Relaxed structures from a DFT study of the asymmetric 27.8° grain boundary (2 -8 7)/(-10 4 1) (Σ13) in CsCl-type RhAl

They can include metastable forms and reference structures, such as a clean host or a free molecule. Learned potentials proposed many of the starting structures, and made any amorphous part.

A form of the boundary (109 Al and 109 Rh atoms), relaxed in r2SCAN:
218
Lattice="8.9356 0 0.006 2.9785 10.7393 -0.0045 2.3947 -3.9854 30.9776" pbc="T T T"
Rh 4.468 0 0
Al 1.983 0.684 0.144
Rh 8.426 1.375 0.287
Al 5.948 2.073 0.44
Rh 3.472 2.755 0.572
Al 9.919 3.441 0.693
Rh 7.434 4.137 0.815
Al 4.958 4.822 1.004
Rh 2.473 5.5 1.106
Al 8.946 6.198 1.197
Rh 6.465 6.881 1.369
Al 3.996 7.544 1.51
Rh 10.458 8.263 1.612
Al 7.958 8.954 1.762
Rh 5.482 9.631 1.905
Al 11.939 10.302 2.06
Rh 6.464 0.264 2.192
Al 3.978 0.965 2.364
Rh 1.493 1.66 2.464
Al 7.922 2.341 2.626
Rh 5.439 3.03 2.768
Al 2.987 3.743 2.966
Rh 9.414 4.422 2.989
Al 6.903 5.124 3.21
Rh 4.484 5.774 3.337
Al 10.951 6.479 3.477
Rh 8.47 7.162 3.474
Al 5.982 7.765 3.797
Rh 3.534 8.494 3.792
Al 9.973 9.175 4.018
Rh 7.463 9.885 4.075
Al 2.028 -0.155 4.288
Rh 8.478 0.518 4.337
Al 5.944 1.191 4.575
Rh 3.487 1.938 4.685
Al 9.922 2.679 4.772
Rh 7.376 3.316 4.86
Rh 2.521 4.731 5.258
Al 8.797 5.408 5.257
Al 5.03 4.061 5.392
Rh 10.456 7.317 5.792
Al 8.016 8.011 5.792
Rh 5.535 8.786 6.032
Al 11.994 9.303 6.052
Al 4.11 6.615 6.19
Rh 6.486 -0.66 6.262
Al 4.027 0.084 6.492
Rh 1.486 0.942 6.525
Al 7.849 1.546 6.552
Rh 5.507 2.013 6.938
Al 2.787 3.015 6.987
Rh 9.185 3.689 6.973
Rh 6.66 5.989 6.957
Al 9.136 6.165 7.785
Rh 8.482 -0.329 8.049
Rh 4.599 4.267 8.085
Al 7.006 8.307 8.135
Al 2.073 -0.473 8.399
Rh 11.572 6.293 8.4
Al 7.127 4.045 8.584
Rh 9.555 8.499 8.722
Al 9.215 1.951 8.76
Rh 4.576 -0.082 9.001
Al 5.128 6.474 9.013
Rh 2.685 2.077 9.277
Al 12.065 8.475 9.41
Rh 9.594 4.32 9.642
Al 5.197 2.307 9.68
Al 6.956 0.112 9.769
Rh 7.593 6.487 9.825
Al 3.136 4.462 10.121
Rh 5.62 8.685 10.216
Al 10.098 6.683 10.447
Rh 9.638 0.162 10.517
Rh 7.609 2.39 10.689
Al 8.128 8.855 10.748
Rh 5.651 4.578 10.88
Al 3.19 0.325 11.056
Rh 3.661 6.77 11.214
Al 10.139 2.534 11.345
Rh 10.604 9 11.525
Al 8.124 4.725 11.594
Rh 5.631 0.486 11.813
Al 6.154 6.895 11.893
Rh 3.678 2.672 12.006
Al 4.152 9.12 12.218
Rh 10.626 4.881 12.323
Al 8.125 0.621 12.469
Rh 8.63 7.071 12.583
Al 6.144 2.823 12.699
Rh 3.682 -1.459 12.902
Al 4.177 4.989 12.953
Rh 1.698 0.75 13.171
Al 11.119 7.209 13.26
Rh 8.648 2.957 13.448
Al 6.152 -1.315 13.55
Rh 6.656 5.144 13.69
Al 4.164 0.897 13.838
Rh 4.673 7.34 13.968
Al 11.138 3.092 14.086
Rh 8.644 -1.177 14.269
Al 9.151 5.29 14.368
Rh 6.661 1.031 14.542
Al 7.166 7.493 14.648
Rh 4.674 3.227 14.784
Al 2.2 -1.039 14.941
Rh 11.634 5.426 15.064
Al 9.151 1.174 15.219
Rh 9.642 7.632 15.333
Al 7.165 3.368 15.487
Rh 4.687 -0.896 15.64
Al 5.179 5.561 15.755
Rh 2.696 1.309 15.91
Al 12.129 7.774 16.032
Rh 9.655 3.508 16.19
Al 7.163 -0.758 16.325
Rh 7.669 5.704 16.432
Al 5.179 1.445 16.605
Rh 5.686 7.913 16.705
Al 3.191 3.643 16.887
Rh 9.656 -0.605 17.005
Al 10.165 5.839 17.136
Rh 7.674 1.591 17.284
Al 8.178 8.05 17.424
Rh 5.681 3.778 17.526
Al 3.21 -0.474 17.714
Rh 3.696 5.985 17.796
Al 10.152 1.746 18.021
Rh 10.647 8.194 18.071
Al 8.186 3.912 18.275
Rh 5.7 -0.335 18.391
Al 6.204 6.115 18.505
Rh 3.703 1.854 18.651
Al 10.177 -2.385 18.755
Rh 10.652 4.063 18.968
Al 8.175 -0.16 19.081
Rh 8.698 6.25 19.161
Rh 3.726 -2.265 19.449
Al 6.205 2.011 19.379
Al 4.191 4.202 19.629
Rh 10.669 -0.034 19.76
Al 11.14 6.41 19.918
Rh 8.679 2.158 20.094
Al 6.202 -2.119 20.226
Rh 6.72 4.346 20.285
Al 4.231 0.053 20.526
Rh 4.691 6.574 20.457
Rh 8.71 -1.949 20.758
Al 11.193 2.273 20.852
Rh 6.737 0.248 21.148
Al 7.374 6.623 21.205
Rh 4.736 2.416 21.331
Al 9.132 4.429 21.293
Al 2.264 -1.739 21.563
Rh 11.645 4.658 21.697
Al 9.201 0.261 21.96
Rh 9.753 6.817 21.973
Al 5.114 4.784 22.213
Rh 4.774 -1.763 22.252
Al 7.203 2.69 22.39
Rh 2.758 0.442 22.574
Al 12.256 7.208 22.574
Al 7.323 -1.572 22.839
Rh 9.73 2.468 22.889
Rh 5.847 7.065 22.925
Al 5.194 0.57 23.189
Rh 7.669 0.746 24.016
Rh 5.144 3.047 24.001
Al 11.543 3.721 23.986
Rh 8.823 4.723 24.036
Al 6.481 5.19 24.422
Rh 12.844 5.793 24.448
Al 10.302 6.652 24.482
Rh 7.844 7.396 24.711
Al 10.219 0.121 24.783
Al 2.335 -2.567 24.922
Rh 8.795 -2.05 24.942
Al 6.314 -1.275 25.181
Rh 3.874 -0.582 25.182
Al 9.3 2.675 25.582
Al 5.533 1.328 25.716
Rh 11.808 2.004 25.716
Rh 6.953 3.419 26.113
Al 4.407 4.056 26.202
Rh 10.843 4.797 26.288
Al 8.385 5.544 26.399
Rh 5.851 6.218 26.637
Al 12.302 6.891 26.686
Rh 6.866 -3.15 26.899
Al 4.357 -2.44 26.956
Rh 10.796 -1.758 27.182
Al 8.348 -1.029 27.176
Rh 5.859 -0.427 27.5
Al 3.379 0.257 27.497
Rh 9.846 0.961 27.637
Al 7.427 1.612 27.763
Rh 4.915 2.313 27.984
Al 11.342 2.993 28.007
Rh 8.89 3.705 28.205
Al 6.407 4.394 28.348
Rh 12.836 5.075 28.509
Al 10.352 5.77 28.61
Rh 7.866 6.471 28.781
Al 2.391 -3.567 28.914
Rh 8.848 -2.896 29.068
Al 6.371 -2.219 29.211
Rh 3.871 -1.527 29.362
Al 10.334 -0.808 29.463
Rh 7.865 -0.145 29.604
Al 5.383 0.538 29.776
Rh 11.857 1.235 29.868
Al 9.372 1.913 29.969
Rh 6.895 2.598 30.158
Al 4.411 3.294 30.28
Rh 10.857 3.98 30.401
Al 8.381 4.662 30.534
Rh 5.904 5.36 30.687
Al 12.347 6.052 30.83

A form of the boundary (119 Al and 119 Rh atoms), relaxed in r2SCAN:
238
Lattice="8.9356 0 0.0078 2.9785 10.7393 -0.0029 -2.7977 -0.3812 33.7139" pbc="T T T"
Al 0 0 0
Rh 6.456 0.693 0.138
Al 3.978 1.372 0.265
Rh 1.492 2.062 0.405
Al 7.941 2.758 0.559
Rh 5.461 3.442 0.679
Al 2.986 4.128 0.803
Rh 9.43 4.819 0.956
Al 6.944 5.51 1.121
Rh 4.47 6.2 1.231
Al 1.982 6.896 1.381
Rh 8.434 7.575 1.52
Al 5.961 8.251 1.681
Rh 3.481 8.952 1.78
Al 9.935 9.64 1.931
Rh 7.458 10.319 2.055
Al 2.004 0.25 2.203
Rh 8.458 0.955 2.325
Al 5.973 1.65 2.497
Rh 3.49 2.334 2.566
Al 0.986 3.025 2.755
Rh 7.436 3.719 2.872
Al 4.978 4.431 3.053
Rh 2.484 5.096 3.098
Al 8.906 5.803 3.325
Rh 6.452 6.47 3.462
Al 3.979 7.182 3.59
Rh 10.42 7.864 3.688
Al 7.958 8.515 3.921
Rh 5.488 9.208 4
Al 3.001 9.886 4.177
Rh 9.462 10.588 4.241
Al 4.018 0.516 4.398
Rh 1.545 1.211 4.479
Al 7.965 1.894 4.682
Rh 5.482 2.654 4.785
Al 3.015 3.296 4.841
Rh 9.39 3.996 4.993
Rh 4.475 5.429 5.349
Al 6.985 4.702 5.389
Al 1.925 6.05 5.366
Rh 8.466 6.806 5.685
Rh 3.452 8.07 5.885
Al 5.974 7.408 5.999
Rh 7.495 9.493 6.212
Rh -0.375 0.104 6.435
Al 6.056 0.856 6.539
Al 10.007 8.817 6.496
Al 4.976 10.105 6.491
Rh 3.519 1.521 6.634
Al 0.947 2.19 6.719
Rh 7.527 2.741 7.004
Rh 2.402 4.227 6.988
Al 4.937 3.861 7.18
Al 2.584 6.597 7.811
Rh 7.101 5.171 7.963
Al 7.818 7.531 8.154
Rh 4.986 6.801 8.305
Al 4.435 -0.005 8.374
Al 9.44 4.597 8.578
Rh 3.021 8.965 8.597
Al 2.635 2.45 8.722
Rh 6.969 0.288 8.84
Rh 5.064 2.434 9.143
Al 5.46 8.972 9.29
Al 0.53 0.52 9.36
Al 7.574 2.695 9.6
Rh 3.087 4.762 9.563
Rh 9.923 6.927 9.711
Al 5.57 4.91 9.976
Rh 7.961 9.107 10.084
Rh 3.002 0.568 10.334
Al 3.51 7.147 10.354
Rh 1.047 2.779 10.554
Al 10.472 9.269 10.579
Rh 8.018 4.984 10.779
Al 5.569 0.707 10.923
Rh 6.022 7.194 11.069
Al 3.584 2.948 11.235
Rh 4.024 9.45 11.374
Al 1.546 5.166 11.458
Rh 8.023 0.895 11.619
Al 8.502 7.317 11.748
Rh 6.044 3.083 11.857
Al 6.519 9.53 12.06
Rh 4.061 5.305 12.199
Al 1.549 1.038 12.333
Rh 2.066 7.51 12.477
Al 8.507 3.244 12.552
Al 6.541 5.423 12.813
Rh 9.032 9.699 12.764
Rh 4.067 1.162 13.028
Al 4.563 7.638 13.094
Rh 2.078 3.379 13.304
Al 2.561 9.853 13.396
Rh 9.029 5.572 13.569
Al 6.55 1.311 13.658
Rh 7.044 7.767 13.839
Al 4.572 3.513 13.939
Rh 5.053 9.98 14.119
Al 2.584 5.719 14.228
Rh 0.091 1.453 14.392
Al 9.53 7.916 14.516
Rh 7.044 3.649 14.645
Al 7.546 10.118 14.79
Rh 5.066 5.854 14.93
Al 2.582 1.59 15.065
Rh 3.082 8.058 15.212
Al 0.596 3.79 15.34
Rh 10.031 10.264 15.49
Al 7.543 5.989 15.615
Rh 5.068 1.728 15.758
Al 5.56 8.192 15.892
Rh 3.085 3.933 16.038
Al 3.574 10.401 16.17
Rh 1.099 6.133 16.314
Al 7.545 1.867 16.444
Rh 8.046 8.335 16.582
Al 5.562 4.069 16.718
Rh 6.062 10.54 16.855
Al 3.583 6.272 16.998
Rh 1.099 2.006 17.134
Al 1.601 8.474 17.272
Rh 8.047 4.208 17.402
Al 5.572 -0.06 17.546
Rh 6.061 6.408 17.678
Al 3.586 2.149 17.824
Rh 4.078 8.613 17.959
Al 1.602 4.352 18.102
Rh -0.886 0.077 18.226
Al 8.55 6.551 18.376
Rh 6.064 2.282 18.504
Al 6.564 8.75 18.651
Rh 4.08 4.487 18.786
Al 1.6 0.223 18.926
Rh 2.102 6.692 19.072
Al -0.384 2.425 19.201
Rh 9.055 8.888 19.324
Al 6.562 4.622 19.488
Rh 4.092 0.361 19.597
Al 4.574 6.828 19.777
Rh 2.102 2.574 19.878
Rh 0.117 4.769 20.147
Al 2.595 9.03 20.058
Al 6.584 0.487 20.32
Rh 7.068 6.962 20.412
Al 4.582 2.703 20.622
Rh 5.078 9.179 20.689
Al 2.604 4.918 20.903
Rh 0.113 0.642 20.952
Rh 7.079 2.831 21.239
Al 0.638 7.097 21.164
Al 7.597 9.303 21.383
Rh 5.085 5.036 21.517
Al 2.626 0.811 21.657
Rh 3.102 7.258 21.859
Al 0.644 3.024 21.968
Rh 1.123 9.446 22.097
Rh 5.121 0.891 22.342
Al 7.599 5.175 22.258
Al 5.561 7.393 22.481
Rh 3.124 3.147 22.647
Al 3.577 9.634 22.793
Rh 1.127 5.357 22.937
Al -1.326 1.072 23.137
Rh 8.098 7.562 23.162
Al 5.636 3.194 23.362
Rh 6.143 9.773 23.382
Rh 1.184 1.234 23.632
Al 3.576 5.431 23.74
Rh -0.777 3.414 24.005
Al 1.572 7.646 24.116
Rh 6.058 5.579 24.153
Al 3.685 1.369 24.426
Al 8.615 9.821 24.356
Rh 4.082 7.906 24.573
Rh 2.176 10.053 24.877
Al 6.511 7.891 24.994
Rh 6.125 1.376 25.119
Al -0.294 5.744 25.138
Al 4.71 10.345 25.342
Rh 4.16 3.54 25.411
Al 1.327 2.81 25.562
Rh 2.045 5.17 25.754
Al 6.562 3.744 25.905
Al 4.209 6.48 26.536
Rh 6.743 6.114 26.728
Rh 1.618 7.599 26.713
Al 8.198 8.15 26.997
Rh 5.627 8.819 27.083
Al 4.17 0.236 27.225
Al -0.861 1.524 27.22
Al 3.09 9.485 27.177
Rh 9.521 10.237 27.281
Rh 1.651 0.848 27.504
Al 3.172 2.933 27.717
Rh 5.693 2.271 27.831
Rh 0.679 3.535 28.031
Al 7.221 4.291 28.35
Al 2.161 5.638 28.327
Rh 4.671 4.912 28.368
Rh -0.244 6.345 28.723
Al 6.131 7.045 28.875
Rh 3.664 7.687 28.931
Al 1.18 8.446 29.034
Rh 7.601 9.13 29.238
Al 5.128 9.825 29.318
Rh -0.316 -0.248 29.475
Al 6.145 0.455 29.539
Rh 3.658 1.133 29.717
Al 1.187 1.826 29.795
Rh -1.274 2.477 30.028
Al 5.167 3.159 30.126
Rh 2.693 3.871 30.254
Al 0.24 4.538 30.391
Rh 6.661 5.245 30.618
Al 4.167 5.909 30.663
Rh 1.71 6.622 30.844
Al 8.16 7.315 30.961
Rh 5.656 8.007 31.15
Al 3.173 8.691 31.219
Rh 0.688 9.386 31.391
Al 7.142 10.091 31.513
Rh 1.688 0.022 31.662
Al -0.789 0.701 31.785
Rh 5.665 1.389 31.936
Al 3.184 2.09 32.035
Rh 0.712 2.765 32.196
Al 7.164 3.445 32.335
Rh 4.676 4.141 32.486
Al 2.202 4.831 32.595
Rh -0.284 5.522 32.761
Al 6.16 6.213 32.913
Rh 3.684 6.899 33.038
Al 1.204 7.582 33.157
Rh 7.653 8.279 33.311
Al 5.168 8.969 33.451
Rh 2.69 9.648 33.578
